Relaxed structures from a DFT study of O at the coincidence interface of Cu(111) with Ta-terminated trigonal Ta2N(0001)

They can include metastable forms and reference structures, such as a clean host or a free molecule. Learned potentials proposed many of the starting structures, and made any amorphous part.

A periodic cell (Cu90N18OTa36), relaxed in r2SCAN with the first 31 atoms held:
145
Lattice="8.849 2.1896 0 -6.3207 6.5687 0 0 0 24.4581" pbc="T T T"
N 0.414 4.614 19.546
N 3.371 5.349 19.546
N 1.256 7.543 19.546
N -0.437 1.718 19.59
N 2.528 2.434 19.555
N 5.494 3.158 19.59
N -2.545 3.871 19.59
N -4.647 6.081 19.555
N -1.689 6.802 19.555
Ta 1.271 1.219 20.847
Ta 4.208 1.929 20.847
Ta -2.966 5.6 20.847
Ta 7.206 2.64 20.903
Ta -0.844 3.46 20.903
Ta 2.095 4.14 20.853
Ta 4.999 4.837 20.903
Ta 0.005 6.324 20.853
Ta 2.941 7.042 20.853
Cu 0.53 4.938 23.033
Cu 3.032 5.288 23.033
Cu -3.376 7.295 23.031
Cu 1.479 7.28 23.033
Cu 0.284 0.52 23.115
Cu 1.645 2.766 23.072
Cu 4.096 3.133 23.115
Cu -1.868 5.094 23.115
Cu -4.493 5.151 23.072
Cu -0.961 7.4 23.072
Cu -0.794 2.678 23.284
Cu 6.504 2.988 23.284
Cu 5.651 5.271 23.284
Cu 2.956 2.181 0.728
Cu 1.734 4.362 0.689
Cu 0.378 6.528 0.69
Cu -4.639 6.58 0.728
Cu -2.123 6.56 0.728
Cu 2.931 6.62 0.689
Cu 0.461 2.138 0.818
Cu 5.407 2.175 0.818
Cu 7.939 2.176 0.768
Cu -0.805 4.329 0.768
Cu -3.354 4.441 0.818
Cu 4.23 4.438 0.768
Cu 6.737 4.377 0.895
Cu 4.197 1.445 2.848
Cu 1.696 1.453 2.848
Cu 0.434 3.648 2.833
Cu 2.947 3.645 2.812
Cu -0.851 5.834 2.813
Cu 1.68 5.835 2.778
Cu -3.381 5.853 2.848
Cu 4.198 5.851 2.83
Cu 0.409 8.008 2.83
Cu 2.944 8.028 2.812
Cu -0.837 1.445 2.868
Cu 5.456 3.641 2.867
Cu -2.109 3.663 2.868
Cu 0.416 0.716 4.912
Cu -0.845 2.912 4.907
Cu 1.679 2.917 4.91
Cu 4.199 2.917 4.914
Cu 6.731 2.91 4.906
Cu -4.645 5.103 4.907
Cu -2.107 5.11 4.912
Cu 0.419 5.109 4.894
Cu 2.935 5.104 4.892
Cu 5.471 5.107 4.905
Cu -3.378 7.294 4.918
Cu -0.848 7.292 4.91
Cu 1.681 7.286 4.892
Cu 0.408 2.178 6.97
Cu 2.947 2.194 6.974
Cu 5.468 2.189 6.971
Cu 7.967 2.177 6.971
Cu -0.833 4.348 6.973
Cu -3.374 4.367 6.967
Cu 1.682 4.378 6.991
Cu 4.214 4.4 6.972
Cu 6.733 4.371 6.971
Cu -4.655 6.56 6.972
Cu -2.109 6.55 6.973
Cu 0.413 6.554 6.991
Cu 2.933 6.565 6.989
Cu 4.223 1.422 8.992
Cu -0.866 1.474 9.047
Cu 1.69 1.48 8.992
Cu -2.132 3.62 9.047
Cu 5.491 3.641 9.048
Cu 3.032 3.688 9.036
Cu -0.862 5.728 9.038
Cu -3.415 5.826 8.988
Cu 2.853 8.081 9.034
Cu 0.469 3.599 9.095
Cu 1.674 5.832 9.09
Cu 4.209 5.903 9.094
Cu 0.347 7.993 9.094
O 2.936 0.75 10.966
Cu 0.467 1.093 11.127
Cu 4.488 2.683 11.128
Cu 2.018 3.017 11.121
Cu -2.464 4.973 11.124
Cu -4.9 5.361 11.117
Cu -0.937 6.948 11.121
Cu 6.871 2.914 11.183
Cu -0.923 3.042 11.182
Cu 0.47 4.989 11.202
Cu 5.39 4.984 11.181
Cu 3.009 5.219 11.202
Cu 1.548 7.309 11.2
Ta 2.937 0.736 12.836
Ta 5.916 1.481 13.366
Ta 0.796 2.941 13.365
Ta 3.741 3.68 13.364
Ta 6.728 4.382 13.402
Ta -1.234 5.131 13.362
Ta 1.671 5.842 13.409
Ta 4.623 6.535 13.361
Ta 2.51 8.713 13.366
N -0.417 1.685 14.645
N 2.516 2.398 14.585
N 5.438 3.162 14.645
N -2.533 3.923 14.644
N -4.616 6.103 14.586
N -1.73 6.833 14.586
N 0.419 4.63 14.689
N 3.35 5.364 14.688
N 1.251 7.533 14.689
Ta 1.269 1.216 15.893
Ta 4.188 1.939 15.893
Ta 7.148 2.682 15.924
Ta -0.856 3.409 15.923
Ta 2.095 4.138 15.931
Ta 5.047 4.872 15.924
Ta -2.966 5.621 15.892
Ta -0.014 6.332 15.932
Ta 2.94 7.061 15.934
Ta 5.893 1.462 18.285
Ta 8.841 2.191 18.285
Ta 0.832 2.909 18.283
Ta 3.793 3.641 18.285
Ta 6.736 4.374 18.303
Ta -1.274 5.098 18.284
Ta 1.679 5.833 18.283
Ta 4.636 6.56 18.285
Ta -3.376 7.292 18.28

A slab (Cu91N18OTa36), relaxed in r2SCAN with the first 31 atoms held:
146
Lattice="8.849 2.1896 0 -6.3207 6.5687 0 0 0 35.14" pbc="T T F"
N -0.431 1.711 12.709
N 2.533 2.427 12.674
N 5.499 3.151 12.709
N -2.539 3.864 12.709
N 0.419 4.607 12.664
N 3.376 5.342 12.664
N -4.642 6.074 12.674
N -1.684 6.795 12.674
N 1.262 7.536 12.664
Ta 1.276 1.212 13.966
Ta 4.213 1.922 13.966
Ta 7.211 2.633 14.022
Ta -0.839 3.453 14.022
Ta 2.1 4.133 13.972
Ta 5.005 4.83 14.022
Ta -2.961 5.592 13.966
Ta 0.01 6.317 13.972
Ta 2.946 7.035 13.972
Cu 0.289 0.513 16.234
Cu 1.651 2.758 16.191
Cu 4.101 3.126 16.234
Cu 0.535 4.931 16.152
Cu -4.488 5.143 16.191
Cu -1.862 5.087 16.234
Cu 3.038 5.28 16.152
Cu -3.371 7.288 16.15
Cu 1.484 7.273 16.152
Cu -0.956 7.393 16.191
Cu -0.789 2.671 16.403
Cu 6.509 2.981 16.403
Cu 5.657 5.264 16.403
O -0.422 1.694 5.274
Ta -0.011 0.031 6.417
Ta -2.07 2.17 6.414
Ta 0.812 2.883 6.417
Ta 3.794 3.636 6.517
Ta -1.269 5.115 6.516
Ta 1.679 5.832 6.524
Ta 4.639 6.563 6.518
Ta -3.357 7.286 6.516
Ta -0.434 8.01 6.517
N -0.424 1.694 7.816
N 2.497 2.431 7.77
N 5.503 3.177 7.771
N -2.519 3.85 7.771
N 0.425 4.579 7.772
N 3.374 5.342 7.782
N -4.666 6.082 7.77
N -1.685 6.802 7.791
N 1.285 7.559 7.771
Ta 4.214 1.936 9.038
Ta 2.111 4.129 9.045
Ta 5.054 4.858 9.046
Ta -2.95 5.586 9.038
Ta -0.001 6.315 9.041
Ta 2.95 7.043 9.045
Ta 1.274 1.204 9.063
Ta 7.155 2.659 9.068
Ta -0.845 3.406 9.069
Ta 0.84 2.907 11.406
Ta 3.797 3.632 11.402
Ta 6.74 4.369 11.427
Ta -1.27 5.1 11.398
Ta 1.684 5.829 11.391
Ta 4.641 6.557 11.4
Ta -3.368 7.287 11.389
Ta -0.425 8.02 11.397
Ta 2.53 8.751 11.406
Cu 1.75 4.348 18.249
Cu 2.97 2.167 18.291
Cu 7.95 2.164 18.335
Cu -0.793 4.315 18.334
Cu 4.246 4.425 18.336
Cu -2.111 6.549 18.294
Cu 0.389 6.514 18.252
Cu -4.626 6.567 18.293
Cu 2.944 6.609 18.253
Cu 0.475 2.122 18.382
Cu 5.42 2.162 18.386
Cu -3.338 4.43 18.386
Cu 6.751 4.365 18.464
Cu 1.699 5.817 20.324
Cu -0.817 1.43 20.432
Cu 1.716 1.433 20.403
Cu 4.213 1.427 20.405
Cu -2.091 3.646 20.433
Cu 0.453 3.629 20.383
Cu 2.967 3.626 20.364
Cu 5.477 3.624 20.433
Cu -3.361 5.838 20.406
Cu -0.833 5.816 20.366
Cu 4.219 5.835 20.385
Cu 0.427 7.992 20.385
Cu 2.963 8.013 20.365
Cu 1.704 2.892 22.45
Cu 0.44 5.086 22.429
Cu 2.961 5.08 22.429
Cu 1.705 7.264 22.428
Cu 0.445 0.695 22.462
Cu -0.821 2.894 22.466
Cu 4.222 2.888 22.465
Cu 6.76 2.885 22.467
Cu -4.62 5.082 22.451
Cu -2.089 5.091 22.464
Cu 5.491 5.083 22.467
Cu -3.355 7.271 22.475
Cu -0.827 7.269 22.452
Cu 0.441 2.158 24.519
Cu 2.965 2.162 24.526
Cu 5.495 2.161 24.521
Cu 8.027 2.155 24.514
Cu -3.351 4.352 24.521
Cu -0.82 4.354 24.513
Cu 1.703 4.352 24.504
Cu 4.228 4.352 24.515
Cu 6.761 4.35 24.522
Cu -4.615 6.537 24.526
Cu -2.086 6.543 24.526
Cu 0.442 6.54 24.504
Cu 2.968 6.538 24.505
Cu -0.823 1.42 26.572
Cu 1.704 1.422 26.579
Cu 4.233 1.424 26.58
Cu -2.084 3.614 26.573
Cu 0.442 3.613 26.569
Cu 2.966 3.614 26.573
Cu 5.495 3.615 26.573
Cu -3.349 5.802 26.58
Cu -0.82 5.804 26.572
Cu 1.705 5.803 26.566
Cu 4.232 5.803 26.572
Cu 0.442 7.991 26.57
Cu 2.97 7.989 26.573
Cu 0.442 0.689 28.617
Cu -0.821 2.879 28.613
Cu 1.706 2.88 28.616
Cu 4.235 2.881 28.617
Cu 6.763 2.88 28.613
Cu -4.613 5.069 28.617
Cu -2.083 5.07 28.616
Cu 0.444 5.069 28.612
Cu 2.971 5.07 28.614
Cu 5.5 5.071 28.614
Cu -3.349 7.259 28.622
Cu -0.82 7.26 28.615
Cu 1.708 7.258 28.613

A slab (Cu91N18OTa36), relaxed in r2SCAN with the first 31 atoms held:
146
Lattice="8.849 2.1896 0 -6.3207 6.5687 0 0 0 35.14" pbc="T T F"
N -0.431 1.711 12.709
N 2.533 2.427 12.674
N 5.499 3.151 12.709
N -2.539 3.864 12.709
N 0.419 4.607 12.664
N 3.376 5.342 12.664
N -4.642 6.074 12.674
N -1.684 6.795 12.674
N 1.262 7.536 12.664
Ta 1.276 1.212 13.966
Ta 4.213 1.922 13.966
Ta 7.211 2.633 14.022
Ta -0.839 3.453 14.022
Ta 2.1 4.133 13.972
Ta 5.005 4.83 14.022
Ta -2.961 5.592 13.966
Ta 0.01 6.317 13.972
Ta 2.946 7.035 13.972
Cu 0.289 0.513 16.234
Cu 1.651 2.758 16.191
Cu 4.101 3.126 16.234
Cu 0.535 4.931 16.152
Cu -4.488 5.143 16.191
Cu -1.862 5.087 16.234
Cu 3.038 5.28 16.152
Cu -3.371 7.288 16.15
Cu 1.484 7.273 16.152
Cu -0.956 7.393 16.191
Cu -0.789 2.671 16.403
Cu 6.509 2.981 16.403
Cu 5.657 5.264 16.403
O 4.209 1.931 5.407
Ta 3.79 3.679 6.443
Ta -3.401 7.264 6.442
Ta -0.382 8.017 6.444
Ta -2.088 2.201 6.536
Ta 0.814 2.92 6.542
Ta -1.258 5.072 6.541
Ta 1.687 5.834 6.5
Ta 4.633 6.561 6.496
Ta 2.527 8.749 6.495
N 2.545 2.419 7.744
N 5.468 3.144 7.749
N -1.69 6.819 7.743
N -0.418 1.668 7.798
N -2.553 3.888 7.798
N 0.44 4.63 7.799
N 3.369 5.361 7.791
N -4.65 6.059 7.791
N 1.282 7.529 7.791
Ta 1.27 1.206 9.04
Ta 4.214 1.935 9.023
Ta 7.158 2.662 9.044
Ta -0.842 3.396 9.033
Ta 2.113 4.124 9.043
Ta 5.054 4.852 9.045
Ta -2.951 5.591 9.041
Ta -0.002 6.319 9.043
Ta 2.949 7.046 9.044
Ta 0.837 2.905 11.396
Ta 3.797 3.633 11.398
Ta 6.743 4.369 11.417
Ta -1.269 5.095 11.398
Ta 1.684 5.826 11.392
Ta 4.643 6.554 11.401
Ta -3.371 7.287 11.389
Ta -0.422 8.023 11.396
Ta 2.53 8.755 11.401
Cu 2.957 2.169 18.296
Cu 7.939 2.165 18.339
Cu -0.805 4.316 18.34
Cu 1.736 4.35 18.256
Cu 4.232 4.426 18.339
Cu -2.123 6.549 18.297
Cu 0.376 6.515 18.255
Cu -4.639 6.567 18.298
Cu 2.931 6.61 18.256
Cu 0.463 2.123 18.389
Cu 5.407 2.164 18.387
Cu -3.352 4.429 18.39
Cu 6.739 4.366 18.468
Cu 1.677 5.819 20.331
Cu -0.839 1.431 20.439
Cu 1.695 1.434 20.412
Cu 4.191 1.428 20.41
Cu -2.113 3.646 20.44
Cu 0.431 3.63 20.392
Cu 2.945 3.627 20.372
Cu 5.455 3.625 20.438
Cu -3.383 5.838 20.413
Cu -0.855 5.817 20.373
Cu 4.196 5.835 20.391
Cu 0.405 7.993 20.39
Cu 2.941 8.014 20.373
Cu 0.409 5.087 22.439
Cu 2.93 5.081 22.438
Cu 1.675 7.266 22.437
Cu 0.414 0.696 22.472
Cu -0.852 2.895 22.476
Cu 1.673 2.893 22.46
Cu 4.192 2.889 22.472
Cu 6.729 2.886 22.474
Cu -4.65 5.082 22.459
Cu -2.119 5.091 22.473
Cu 5.46 5.084 22.475
Cu -3.385 7.272 22.484
Cu -0.857 7.27 22.46
Cu 0.404 2.16 24.53
Cu 2.928 2.163 24.535
Cu 5.457 2.162 24.53
Cu 7.989 2.156 24.524
Cu -3.389 4.353 24.53
Cu -0.858 4.355 24.523
Cu 1.665 4.353 24.514
Cu 4.19 4.353 24.524
Cu 6.723 4.351 24.532
Cu -4.652 6.538 24.535
Cu -2.123 6.544 24.535
Cu 0.404 6.542 24.514
Cu 2.931 6.539 24.514
Cu -0.865 1.421 26.583
Cu 1.662 1.423 26.59
Cu 4.191 1.425 26.59
Cu -2.127 3.615 26.583
Cu 0.399 3.614 26.58
Cu 2.924 3.615 26.583
Cu 5.452 3.616 26.583
Cu -3.392 5.803 26.59
Cu -0.863 5.805 26.583
Cu 1.663 5.804 26.576
Cu 4.19 5.804 26.581
Cu 0.399 7.992 26.581
Cu 2.928 7.99 26.583
Cu 0.397 0.69 28.627
Cu -0.866 2.881 28.623
Cu 1.661 2.881 28.626
Cu 4.19 2.882 28.626
Cu 6.718 2.881 28.623
Cu -4.658 5.07 28.626
Cu -2.128 5.071 28.626
Cu 0.399 5.071 28.622
Cu 2.926 5.071 28.623
Cu 5.455 5.072 28.624
Cu -3.394 7.26 28.631
Cu -0.865 7.261 28.625
Cu 1.662 7.259 28.622

A slab (Cu91N18OTa36), relaxed in r2SCAN with the first 31 atoms held:
146
Lattice="8.849 2.1896 0 -6.3207 6.5687 0 0 0 35.14" pbc="T T F"
N -0.431 1.711 12.709
N 2.533 2.427 12.674
N 5.499 3.151 12.709
N -2.539 3.864 12.709
N 0.419 4.607 12.664
N 3.376 5.342 12.664
N -4.642 6.074 12.674
N -1.684 6.795 12.674
N 1.262 7.536 12.664
Ta 1.276 1.212 13.966
Ta 4.213 1.922 13.966
Ta 7.211 2.633 14.022
Ta -0.839 3.453 14.022
Ta 2.1 4.133 13.972
Ta 5.005 4.83 14.022
Ta -2.961 5.592 13.966
Ta 0.01 6.317 13.972
Ta 2.946 7.035 13.972
Cu 0.289 0.513 16.234
Cu 1.651 2.758 16.191
Cu 4.101 3.126 16.234
Cu 0.535 4.931 16.152
Cu -4.488 5.143 16.191
Cu -1.862 5.087 16.234
Cu 3.038 5.28 16.152
Cu -3.371 7.288 16.15
Cu 1.484 7.273 16.152
Cu -0.956 7.393 16.191
Cu -0.789 2.671 16.403
Cu 6.509 2.981 16.403
Cu 5.657 5.264 16.403
Ta 0.84 2.911 6.503
Ta 3.793 3.642 6.502
Ta 6.741 4.371 6.499
Ta -1.265 5.099 6.502
Ta 1.685 5.831 6.508
Ta 4.635 6.56 6.503
Ta -3.372 7.291 6.502
Ta -0.422 8.022 6.503
Ta 2.526 8.752 6.502
N -0.424 1.694 7.779
N 2.528 2.423 7.778
N 5.479 3.155 7.779
N -2.528 3.88 7.779
N 0.419 4.61 7.78
N 3.374 5.342 7.78
N -4.636 6.073 7.778
N -1.686 6.802 7.778
N 1.263 7.535 7.78
Ta 1.264 1.207 9.039
Ta 4.214 1.936 9.039
Ta 7.162 2.666 9.043
Ta -0.843 3.395 9.043
Ta 2.108 4.126 9.041
Ta 5.057 4.856 9.043
Ta -2.95 5.585 9.039
Ta -0.001 6.314 9.041
Ta 2.949 7.046 9.041
Ta 0.839 2.905 11.396
Ta 3.797 3.634 11.398
Ta 6.742 4.368 11.417
Ta -1.27 5.097 11.397
Ta 1.686 5.828 11.387
Ta 4.64 6.555 11.396
Ta -3.371 7.287 11.389
Ta -0.422 8.023 11.396
Ta 2.53 8.753 11.397
Cu 2.96 2.171 18.296
Cu 7.943 2.167 18.338
Cu -0.803 4.316 18.339
Cu 1.739 4.351 18.253
Cu 4.236 4.428 18.339
Cu -2.119 6.549 18.298
Cu 0.381 6.516 18.256
Cu -4.634 6.57 18.296
Cu 2.935 6.611 18.257
Cu 0.465 2.125 18.392
Cu 5.41 2.166 18.388
Cu -3.348 4.431 18.392
Cu 6.741 4.366 18.467
Cu 1.684 5.821 20.334
Cu -0.835 1.433 20.44
Cu 1.7 1.436 20.412
Cu 4.195 1.431 20.408
Cu -2.108 3.646 20.44
Cu 0.437 3.633 20.393
Cu 2.949 3.631 20.372
Cu 5.46 3.628 20.441
Cu -3.377 5.84 20.415
Cu -0.848 5.819 20.371
Cu 4.203 5.838 20.393
Cu 0.411 7.997 20.389
Cu 2.949 8.016 20.372
Cu 0.42 5.093 22.44
Cu 2.941 5.087 22.443
Cu 1.684 7.273 22.433
Cu 0.422 0.702 22.472
Cu -0.842 2.899 22.475
Cu 1.68 2.896 22.461
Cu 4.197 2.893 22.471
Cu 6.736 2.891 22.478
Cu -4.64 5.086 22.464
Cu -2.108 5.094 22.469
Cu 5.468 5.088 22.481
Cu -3.376 7.275 22.486
Cu -0.849 7.275 22.453
Cu 0.414 2.162 24.538
Cu 2.934 2.166 24.538
Cu 5.464 2.165 24.525
Cu 8.001 2.163 24.526
Cu -3.37 4.355 24.533
Cu -0.844 4.355 24.524
Cu 1.675 4.352 24.514
Cu 4.195 4.35 24.528
Cu 6.738 4.356 24.534
Cu -4.646 6.544 24.536
Cu -2.112 6.546 24.529
Cu 0.416 6.547 24.508
Cu 2.939 6.55 24.518
Cu -0.847 1.429 26.603
Cu 1.669 1.432 26.61
Cu 4.202 1.434 26.579
Cu -2.099 3.612 26.608
Cu 0.409 3.612 26.599
Cu 2.92 3.609 26.608
Cu 5.472 3.625 26.568
Cu -3.388 5.812 26.573
Cu -0.854 5.807 26.57
Cu 1.675 5.8 26.559
Cu 4.202 5.809 26.555
Cu 0.414 7.996 26.569
Cu 2.939 8.014 26.607
Cu 4.218 2.894 28.611
Cu 6.694 2.864 28.596
Cu -4.645 5.058 28.608
Cu -2.133 5.09 28.61
Cu 0.408 5.117 28.594
Cu 2.951 5.087 28.605
Cu 5.449 5.084 28.606
Cu -3.346 7.247 28.605
Cu 1.67 7.246 28.605
Cu -0.854 7.266 28.62
Cu 0.405 0.614 28.72
Cu -0.923 2.93 28.716
Cu 1.742 2.924 28.717
O 0.406 2.154 29.778

A slab (Cu91N18OTa36), relaxed in r2SCAN with the first 31 atoms held:
146
Lattice="8.849 2.1896 0 -6.3207 6.5687 0 0 0 35.14" pbc="T T F"
N -0.431 1.711 12.709
N 2.533 2.427 12.674
N 5.499 3.151 12.709
N -2.539 3.864 12.709
N 0.419 4.607 12.664
N 3.376 5.342 12.664
N -4.642 6.074 12.674
N -1.684 6.795 12.674
N 1.262 7.536 12.664
Ta 1.276 1.212 13.966
Ta 4.213 1.922 13.966
Ta 7.211 2.633 14.022
Ta -0.839 3.453 14.022
Ta 2.1 4.133 13.972
Ta 5.005 4.83 14.022
Ta -2.961 5.592 13.966
Ta 0.01 6.317 13.972
Ta 2.946 7.035 13.972
Cu 0.289 0.513 16.234
Cu 1.651 2.758 16.191
Cu 4.101 3.126 16.234
Cu 0.535 4.931 16.152
Cu -4.488 5.143 16.191
Cu -1.862 5.087 16.234
Cu 3.038 5.28 16.152
Cu -3.371 7.288 16.15
Cu 1.484 7.273 16.152
Cu -0.956 7.393 16.191
Cu -0.789 2.671 16.403
Cu 6.509 2.981 16.403
Cu 5.657 5.264 16.403
Ta 0.841 2.911 6.503
Ta 3.793 3.641 6.502
Ta 6.741 4.371 6.499
Ta -1.265 5.099 6.503
Ta 1.685 5.831 6.508
Ta 4.635 6.559 6.503
Ta -3.372 7.29 6.502
Ta -0.421 8.021 6.503
Ta 2.526 8.751 6.503
N -0.424 1.694 7.779
N 2.528 2.423 7.778
N 5.479 3.155 7.779
N -2.528 3.88 7.779
N 0.419 4.61 7.78
N 3.374 5.342 7.78
N -4.636 6.072 7.778
N -1.686 6.802 7.778
N 1.263 7.535 7.78
Ta 1.264 1.207 9.039
Ta 4.214 1.936 9.039
Ta 7.162 2.666 9.043
Ta -0.843 3.395 9.043
Ta 2.108 4.126 9.041
Ta 5.057 4.856 9.043
Ta -2.95 5.585 9.038
Ta -0.001 6.314 9.041
Ta 2.949 7.046 9.042
Ta 0.839 2.905 11.396
Ta 3.796 3.634 11.398
Ta 6.742 4.368 11.417
Ta -1.27 5.096 11.397
Ta 1.686 5.827 11.388
Ta 4.641 6.555 11.396
Ta -3.371 7.287 11.389
Ta -0.422 8.023 11.397
Ta 2.53 8.753 11.397
Cu 2.961 2.169 18.297
Cu 7.941 2.166 18.338
Cu -0.801 4.316 18.339
Cu 1.74 4.351 18.255
Cu 4.236 4.427 18.339
Cu 0.38 6.516 18.255
Cu -4.635 6.569 18.297
Cu -2.119 6.55 18.297
Cu 2.936 6.611 18.255
Cu 0.466 2.123 18.389
Cu 5.41 2.165 18.389
Cu -3.348 4.431 18.389
Cu 6.742 4.368 18.467
Cu 1.684 5.821 20.33
Cu -0.836 1.432 20.438
Cu 1.7 1.435 20.413
Cu 4.197 1.429 20.411
Cu 0.439 3.63 20.39
Cu 2.952 3.628 20.374
Cu 5.462 3.627 20.44
Cu -2.106 3.65 20.439
Cu -3.377 5.84 20.414
Cu -0.848 5.819 20.373
Cu 4.203 5.837 20.39
Cu 0.41 7.995 20.392
Cu 2.947 8.016 20.371
Cu 0.42 5.088 22.433
Cu 2.94 5.084 22.434
Cu 1.683 7.267 22.434
Cu 0.421 0.699 22.468
Cu -0.843 2.898 22.474
Cu 1.683 2.894 22.464
Cu 4.201 2.891 22.475
Cu 6.736 2.889 22.48
Cu -4.642 5.087 22.456
Cu -2.109 5.097 22.477
Cu 5.47 5.089 22.471
Cu -3.375 7.277 22.487
Cu -0.851 7.273 22.463
Cu 0.415 2.155 24.528
Cu 2.941 2.166 24.547
Cu 5.468 2.16 24.542
Cu 7.997 2.152 24.521
Cu -3.381 4.359 24.529
Cu -0.842 4.36 24.521
Cu 1.681 4.355 24.512
Cu 4.203 4.353 24.517
Cu 6.728 4.355 24.529
Cu -4.643 6.541 24.53
Cu -2.115 6.547 24.547
Cu 0.412 6.542 24.507
Cu 2.941 6.54 24.509
Cu -0.86 1.421 26.564
Cu 1.685 1.413 26.602
Cu 4.202 1.428 26.615
Cu -2.113 3.625 26.565
Cu 0.417 3.611 26.562
Cu 2.947 3.613 26.601
Cu 5.449 3.615 26.595
Cu -3.382 5.818 26.607
Cu -0.846 5.822 26.595
Cu 1.676 5.806 26.56
Cu 4.202 5.808 26.565
Cu 0.401 7.987 26.598
Cu 2.938 7.991 26.567
Cu 0.391 0.682 28.605
Cu -0.854 2.883 28.609
Cu 1.637 2.901 28.607
Cu 6.763 2.906 28.602
Cu -2.114 5.033 28.606
Cu -4.664 5.07 28.609
Cu 0.429 5.063 28.6
Cu 2.944 5.088 28.606
Cu 5.466 5.094 28.602
Cu 1.683 7.248 28.605
Cu 4.208 2.954 28.733
Cu -3.447 7.233 28.736
Cu -0.795 7.224 28.728
O 4.204 1.421 29.815
